Relaxed structures from a DFT study of AlFI3 adsorbed on Al-terminated γ-TiAl(110)

They can include metastable forms and reference structures, such as a clean host or a free molecule. Learned potentials proposed many of the starting structures, and made any amorphous part.

A slab (Al49FI3Ti36), relaxed in rev-vdW-DF2 with the first 48 atoms held:
89
Lattice="12.1905 0 0 -4.0635 11.2331 0 0 0 27.5" pbc="T T F"
Al 0 1.404 6
Al 4.064 1.404 6
Al 8.127 1.404 6
Al 0 4.212 6
Al 4.064 4.212 6
Al 8.127 4.212 6
Al 0 7.021 6
Al 4.064 7.021 6
Al 8.127 7.021 6
Al 0 9.829 6
Al 4.064 9.829 6
Al 8.127 9.829 6
Ti 2.032 0 7.404
Ti 6.095 0 7.404
Ti 10.159 0 7.404
Ti 2.032 2.808 7.404
Ti 6.095 2.808 7.404
Ti 10.159 2.808 7.404
Ti -2.032 5.617 7.404
Ti 2.032 5.617 7.404
Ti 6.095 5.617 7.404
Ti -2.032 8.425 7.404
Ti 2.032 8.425 7.404
Ti 6.095 8.425 7.404
Al 0 1.404 8.808
Al 4.064 1.404 8.808
Al 8.127 1.404 8.808
Al 0 4.212 8.808
Al 4.064 4.212 8.808
Al 8.127 4.212 8.808
Al 0 7.021 8.808
Al 4.064 7.021 8.808
Al 8.127 7.021 8.808
Al 0 9.829 8.808
Al 4.064 9.829 8.808
Al 8.127 9.829 8.808
Ti 2.032 0 10.212
Ti 6.095 0 10.212
Ti 10.159 0 10.212
Ti 2.032 2.808 10.212
Ti 6.095 2.808 10.212
Ti 10.159 2.808 10.212
Ti -2.032 5.617 10.212
Ti 2.032 5.617 10.212
Ti 6.095 5.617 10.212
Ti -2.032 8.425 10.212
Ti 2.032 8.425 10.212
Ti 6.095 8.425 10.212
Al 0.008 1.405 11.637
Al 4.059 1.402 11.625
Al 0.005 4.213 11.632
Al 4.065 4.217 11.627
Al -0.001 7.016 11.633
Al 4.071 7.035 11.628
Al 8.12 7.007 11.64
Al -0.003 9.819 11.624
Al 4.068 9.85 11.647
Al 8.126 9.826 11.634
Al 8.124 1.409 11.664
Al 8.12 4.197 11.656
Ti 2.059 2.811 13.021
Ti 2.052 5.632 13.019
Ti -2.044 8.399 13.035
Ti 2.038 8.439 13.036
Ti 6.103 8.438 13.049
Ti -2.023 11.222 13.02
Ti 6.04 0.014 13.073
Ti 10.206 0.024 13.09
Ti 6.014 2.802 13.093
Ti 10.209 2.798 13.094
Ti 6.064 5.606 13.062
Ti 10.161 5.591 13.06
Al -0.021 9.793 14.343
Al 8.107 1.411 14.389
Al 0.055 4.223 14.365
Al 8.104 4.192 14.38
Al 0.013 7.012 14.357
Al 4.063 7.05 14.352
Al 8.118 7.001 14.369
Al 8.152 9.822 14.369
Al 4.061 9.856 14.368
Al 0.1 1.414 14.481
Al 4 1.382 14.509
Al 4.02 4.236 14.467
F 3.789 1.257 16.414
I 0.464 1.572 17.501
I 3.617 4.465 17.477
Al 2.996 1.989 17.809
I 3.885 0.955 19.885

A slab (Al49FI3Ti36), relaxed in rev-vdW-DF2 with the first 48 atoms held:
89
Lattice="12.1905 0 0 -4.0635 11.2331 0 0 0 27.5" pbc="T T F"
Al 0 1.404 6
Al 4.064 1.404 6
Al 8.127 1.404 6
Al 0 4.212 6
Al 4.064 4.212 6
Al 8.127 4.212 6
Al 0 7.021 6
Al 4.064 7.021 6
Al 8.127 7.021 6
Al 0 9.829 6
Al 4.064 9.829 6
Al 8.127 9.829 6
Ti 2.032 0 7.404
Ti 6.095 0 7.404
Ti 10.159 0 7.404
Ti 2.032 2.808 7.404
Ti 6.095 2.808 7.404
Ti 10.159 2.808 7.404
Ti -2.032 5.617 7.404
Ti 2.032 5.617 7.404
Ti 6.095 5.617 7.404
Ti -2.032 8.425 7.404
Ti 2.032 8.425 7.404
Ti 6.095 8.425 7.404
Al 0 1.404 8.808
Al 4.064 1.404 8.808
Al 8.127 1.404 8.808
Al 0 4.212 8.808
Al 4.064 4.212 8.808
Al 8.127 4.212 8.808
Al 0 7.021 8.808
Al 4.064 7.021 8.808
Al 8.127 7.021 8.808
Al 0 9.829 8.808
Al 4.064 9.829 8.808
Al 8.127 9.829 8.808
Ti 2.032 0 10.212
Ti 6.095 0 10.212
Ti 10.159 0 10.212
Ti 2.032 2.808 10.212
Ti 6.095 2.808 10.212
Ti 10.159 2.808 10.212
Ti -2.032 5.617 10.212
Ti 2.032 5.617 10.212
Ti 6.095 5.617 10.212
Ti -2.032 8.425 10.212
Ti 2.032 8.425 10.212
Ti 6.095 8.425 10.212
Al 0.004 1.403 11.629
Al 4.061 1.407 11.634
Al 0.007 4.213 11.637
Al 4.061 4.212 11.63
Al 0.001 7.017 11.634
Al 4.066 7.033 11.624
Al 8.126 7.007 11.643
Al -0.001 9.824 11.628
Al 4.063 9.844 11.642
Al 8.126 9.822 11.634
Al 8.122 1.413 11.656
Al 8.125 4.205 11.656
Ti 2.048 2.816 13.034
Ti 2.042 5.622 13.032
Ti -2.037 8.403 13.043
Ti 2.036 8.439 13.034
Ti 6.097 8.428 13.049
Ti -2.026 11.22 13.015
Ti 6.055 0.017 13.072
Ti 10.176 0.015 13.06
Ti 6.033 2.81 13.087
Ti 10.202 2.813 13.083
Ti -2.001 5.593 13.081
Ti 6.065 5.609 13.055
Al 4.05 7.048 14.345
Al -0.009 9.809 14.349
Al 0.048 1.392 14.361
Al 8.115 1.417 14.382
Al 8.114 4.203 14.389
Al 0.02 7.02 14.365
Al 8.12 7.001 14.372
Al 8.144 9.824 14.367
Al 4.059 9.85 14.367
Al 4.002 1.398 14.486
Al 0.078 4.204 14.493
Al 4.032 4.234 14.478
I 3.252 0.951 17.398
I 0.129 3.949 17.45
I 4.272 4.907 17.365
Al 2.498 3.261 18.27
F 2.458 3.277 19.929

A slab (Al49FI3Ti36), relaxed in rev-vdW-DF2 with the first 48 atoms held:
89
Lattice="12.1905 0 0 -4.0635 11.2331 0 0 0 27.5" pbc="T T F"
Al 0 1.404 6
Al 4.064 1.404 6
Al 8.127 1.404 6
Al 0 4.212 6
Al 4.064 4.212 6
Al 8.127 4.212 6
Al 0 7.021 6
Al 4.064 7.021 6
Al 8.127 7.021 6
Al 0 9.829 6
Al 4.064 9.829 6
Al 8.127 9.829 6
Ti 2.032 0 7.404
Ti 6.095 0 7.404
Ti 10.159 0 7.404
Ti 2.032 2.808 7.404
Ti 6.095 2.808 7.404
Ti 10.159 2.808 7.404
Ti -2.032 5.617 7.404
Ti 2.032 5.617 7.404
Ti 6.095 5.617 7.404
Ti -2.032 8.425 7.404
Ti 2.032 8.425 7.404
Ti 6.095 8.425 7.404
Al 0 1.404 8.808
Al 4.064 1.404 8.808
Al 8.127 1.404 8.808
Al 0 4.212 8.808
Al 4.064 4.212 8.808
Al 8.127 4.212 8.808
Al 0 7.021 8.808
Al 4.064 7.021 8.808
Al 8.127 7.021 8.808
Al 0 9.829 8.808
Al 4.064 9.829 8.808
Al 8.127 9.829 8.808
Ti 2.032 0 10.212
Ti 6.095 0 10.212
Ti 10.159 0 10.212
Ti 2.032 2.808 10.212
Ti 6.095 2.808 10.212
Ti 10.159 2.808 10.212
Ti -2.032 5.617 10.212
Ti 2.032 5.617 10.212
Ti 6.095 5.617 10.212
Ti -2.032 8.425 10.212
Ti 2.032 8.425 10.212
Ti 6.095 8.425 10.212
Al 0.008 1.403 11.636
Al 4.06 1.407 11.625
Al 0.001 4.209 11.633
Al 4.067 4.225 11.625
Al 8.124 4.194 11.647
Al -0.002 7.014 11.627
Al 4.066 7.038 11.639
Al 8.125 7.014 11.634
Al -0.002 9.825 11.627
Al 8.131 9.828 11.631
Al 8.122 1.398 11.664
Al 4.06 9.844 11.657
Ti 2.048 2.819 13.019
Ti 2.036 5.636 13.03
Ti 6.1 5.621 13.046
Ti 10.15 5.59 13.044
Ti -2.026 8.407 13.02
Ti -2.006 11.231 13.02
Ti 6.014 0.007 13.094
Ti 10.211 0.009 13.094
Ti 6.042 2.797 13.075
Ti 10.2 2.782 13.09
Ti 2.002 8.444 13.06
Ti 6.11 8.445 13.061
Al 4.05 4.25 14.346
Al -0.009 7.002 14.347
Al 8.104 1.395 14.39
Al 0.027 4.214 14.362
Al 8.118 4.189 14.372
Al 4.061 7.046 14.363
Al 8.14 7.014 14.368
Al 4.047 9.849 14.38
Al 8.18 9.82 14.367
Al 0.101 1.397 14.479
Al 4.002 1.426 14.51
Al -0.05 9.805 14.465
F 3.8 1.555 16.417
I 0.469 1.237 17.498
I -0.44 9.578 17.475
Al 3.002 0.822 17.808
I 3.882 1.853 19.889

A slab (Al49FI3Ti36), relaxed in rev-vdW-DF2 with the first 48 atoms held:
89
Lattice="12.1905 0 0 -4.0635 11.2331 0 0 0 27.5" pbc="T T F"
Al 0 1.404 6
Al 4.064 1.404 6
Al 8.127 1.404 6
Al 0 4.212 6
Al 4.064 4.212 6
Al 8.127 4.212 6
Al 0 7.021 6
Al 4.064 7.021 6
Al 8.127 7.021 6
Al 0 9.829 6
Al 4.064 9.829 6
Al 8.127 9.829 6
Ti 2.032 0 7.404
Ti 6.095 0 7.404
Ti 10.159 0 7.404
Ti 2.032 2.808 7.404
Ti 6.095 2.808 7.404
Ti 10.159 2.808 7.404
Ti -2.032 5.617 7.404
Ti 2.032 5.617 7.404
Ti 6.095 5.617 7.404
Ti -2.032 8.425 7.404
Ti 2.032 8.425 7.404
Ti 6.095 8.425 7.404
Al 0 1.404 8.808
Al 4.064 1.404 8.808
Al 8.127 1.404 8.808
Al 0 4.212 8.808
Al 4.064 4.212 8.808
Al 8.127 4.212 8.808
Al 0 7.021 8.808
Al 4.064 7.021 8.808
Al 8.127 7.021 8.808
Al 0 9.829 8.808
Al 4.064 9.829 8.808
Al 8.127 9.829 8.808
Ti 2.032 0 10.212
Ti 6.095 0 10.212
Ti 10.159 0 10.212
Ti 2.032 2.808 10.212
Ti 6.095 2.808 10.212
Ti 10.159 2.808 10.212
Ti -2.032 5.617 10.212
Ti 2.032 5.617 10.212
Ti 6.095 5.617 10.212
Ti -2.032 8.425 10.212
Ti 2.032 8.425 10.212
Ti 6.095 8.425 10.212
Al -0.002 1.397 11.627
Al 4.066 1.422 11.639
Al 8.125 1.397 11.634
Al -0.002 4.208 11.627
Al 8.131 4.211 11.631
Al -0.003 7.023 11.625
Al 8.135 7.02 11.637
Al 0.003 9.842 11.625
Al 4.061 9.81 11.647
Al 8.128 9.826 11.633
Al 4.06 4.228 11.657
Al 4.059 7.015 11.664
Ti 2.036 0.02 13.03
Ti 6.1 0.004 13.046
Ti 10.164 2.791 13.02
Ti -2.006 5.614 13.019
Ti -2.016 8.435 13.019
Ti 6.087 11.207 13.044
Ti 2.002 2.827 13.06
Ti 6.11 2.828 13.061
Ti 1.95 5.623 13.094
Ti 6.148 5.626 13.095
Ti 1.978 8.413 13.075
Ti 6.137 8.399 13.09
Al -0.009 1.386 14.347
Al -0.014 9.867 14.346
Al 4.061 1.429 14.363
Al 8.14 1.397 14.368
Al 4.047 4.232 14.38
Al 8.181 4.204 14.367
Al 4.041 7.012 14.39
Al 4.055 9.805 14.372
Al 8.154 9.831 14.362
Al -0.05 4.189 14.463
Al -0.062 7.042 14.51
Al 8.229 7.014 14.481
F -0.267 7.172 16.415
I -0.437 3.962 17.48
I 8.596 6.85 17.495
Al -1.061 6.437 17.808
I -0.18 7.47 19.887

A slab (Al49FI3Ti36), relaxed in rev-vdW-DF2 with the first 48 atoms held:
89
Lattice="12.1905 0 0 -4.0635 11.2331 0 0 0 27.5" pbc="T T F"
Al 0 1.404 6
Al 4.064 1.404 6
Al 8.127 1.404 6
Al 0 4.212 6
Al 4.064 4.212 6
Al 8.127 4.212 6
Al 0 7.021 6
Al 4.064 7.021 6
Al 8.127 7.021 6
Al 0 9.829 6
Al 4.064 9.829 6
Al 8.127 9.829 6
Ti 2.032 0 7.404
Ti 6.095 0 7.404
Ti 10.159 0 7.404
Ti 2.032 2.808 7.404
Ti 6.095 2.808 7.404
Ti 10.159 2.808 7.404
Ti -2.032 5.617 7.404
Ti 2.032 5.617 7.404
Ti 6.095 5.617 7.404
Ti -2.032 8.425 7.404
Ti 2.032 8.425 7.404
Ti 6.095 8.425 7.404
Al 0 1.404 8.808
Al 4.064 1.404 8.808
Al 8.127 1.404 8.808
Al 0 4.212 8.808
Al 4.064 4.212 8.808
Al 8.127 4.212 8.808
Al 0 7.021 8.808
Al 4.064 7.021 8.808
Al 8.127 7.021 8.808
Al 0 9.829 8.808
Al 4.064 9.829 8.808
Al 8.127 9.829 8.808
Ti 2.032 0 10.212
Ti 6.095 0 10.212
Ti 10.159 0 10.212
Ti 2.032 2.808 10.212
Ti 6.095 2.808 10.212
Ti 10.159 2.808 10.212
Ti -2.032 5.617 10.212
Ti 2.032 5.617 10.212
Ti 6.095 5.617 10.212
Ti -2.032 8.425 10.212
Ti 2.032 8.425 10.212
Ti 6.095 8.425 10.212
Al 0.001 1.411 11.634
Al 4.064 1.388 11.642
Al 8.128 1.41 11.628
Al 0.001 4.226 11.643
Al 4.061 4.2 11.624
Al 8.126 4.216 11.635
Al 4.066 7.021 11.63
Al 8.12 7.02 11.637
Al 4.066 9.827 11.634
Al 8.123 9.83 11.629
Al 0.002 7.029 11.657
Al 0.005 9.82 11.656
Ti 10.153 0.013 13.015
Ti 2.03 2.804 13.049
Ti 6.091 2.794 13.034
Ti 10.164 2.83 13.043
Ti 6.085 5.61 13.032
Ti 6.079 8.417 13.033
Ti 2.062 5.624 13.055
Ti 10.128 5.64 13.081
Ti -2.075 8.421 13.083
Ti 2.095 8.424 13.088
Ti -2.049 11.218 13.06
Ti 2.073 11.216 13.072
Al 8.137 1.425 14.349
Al 4.077 4.185 14.345
Al -0.017 1.409 14.367
Al 4.068 1.382 14.367
Al 0.007 4.232 14.372
Al 8.108 4.214 14.365
Al 0.013 7.03 14.389
Al 0.012 9.816 14.382
Al 8.079 9.841 14.361
Al 4.096 6.999 14.478
Al 8.049 7.029 14.491
Al 4.126 9.835 14.489
I 3.863 6.329 17.37
I 4.865 10.286 17.392
I 8.004 7.301 17.452
Al 5.634 7.982 18.27
F 5.674 7.981 19.93
